Zr2GeP3 (P-4m2)

Zr2GeP3 was derived from Hf2GeAs3 (P-4m2; itself a constructed crystal) by replacing Hf by Zr, then replacing As by P.

Our DFT code relaxed the cell in r2SCAN, with our DFT code's soft PAW datasets, plane waves to 500 eV, Gaussian smearing of 0.1 eV. That geometry also served for the hybrid N12-SX (VASP). A copy was also relaxed with PBEsol (our DFT code) and the machine-learned potential PET-MAD-S 1.6.

Computing times, on virtual CPUs of a shared AMD EPYC server
Method | k-points | One run
r2SCAN (our DFT code) | 10×10×5 | 44 s on 1 CPU
r2SCAN (GPAW) | 10×10×5 | not given
PBEsol (our DFT code) | 10×10×5 | 29 s on 1 CPU
TASK (VASP) | 10×10×5 | not given
rSCAN (GPAW) | 10×10×5 | not given
HSE06 (our DFT code) | 8×8×4 | 75 s on 2 CPUs
N12-SX (VASP) | 8×8×4 | not given
PET-MAD-S 1.6 | n/a | under 1 s on 1 CPU
One run is the wall time to compute the 6-atom cell from scratch, at fixed geometry with those k-points, plus any analysis of its bands, orbitals and charges, which differs between methods. N12-SX (VASP) takes its exact exchange from every second k-point along each axis.

The formation energy's elemental references include orthorhombic P. N12-SX tends to make a metal's bands too wide and its moments too large, so a GGA is often nearer to measurement. N12-SX is a screened hybrid of the Minnesota family, on a nonseparable gradient form that was fitted to molecules and solids. The density of states is a broadened average over interpolated bands, and can be 20% or more from the value at the Fermi level itself.

data_Zr2GeP3
_symmetry_space_group_name_H-M 'P-4m2'
_symmetry_Int_Tables_number 115
_cell_length_a 3.587
_cell_length_b 3.587
_cell_length_c 8.11
_cell_angle_alpha 90
_cell_angle_beta 90
_cell_angle_gamma 90
loop_
_atom_site_label
_atom_site_fract_x
_atom_site_fract_y
_atom_site_fract_z
Ge1 0 0 0
P1 0.5 0.5 0
P2 0.5 0 0.3853
Zr1 0 0.5 0.273

Property | r2SCAN | PBEsol | PET-MAD-S 1.6 | N12-SX
Formation energy (eV/atom) | −0.975 | −0.990 | −1.004 | n/a
Volume per atom (Å³) | 17.39 | 16.82 | 17.39 | n/a
Bulk modulus (GPa) | n/a | n/a | 113 | n/a
Density of states at E_F (states/eV per atom) | 0.30 | 0.29 | n/a | 0.22
Highest phonon at Γ (cm⁻¹) | n/a | 305 | 311 | n/a

It has no band gap in r2SCAN, and the states at the Fermi level are mainly P p and Zr d. It has none in HSE06 or N12-SX either.

At 0 K, PET-MAD-S 1.6 finds no imaginary vibration in a supercell of 24 atoms.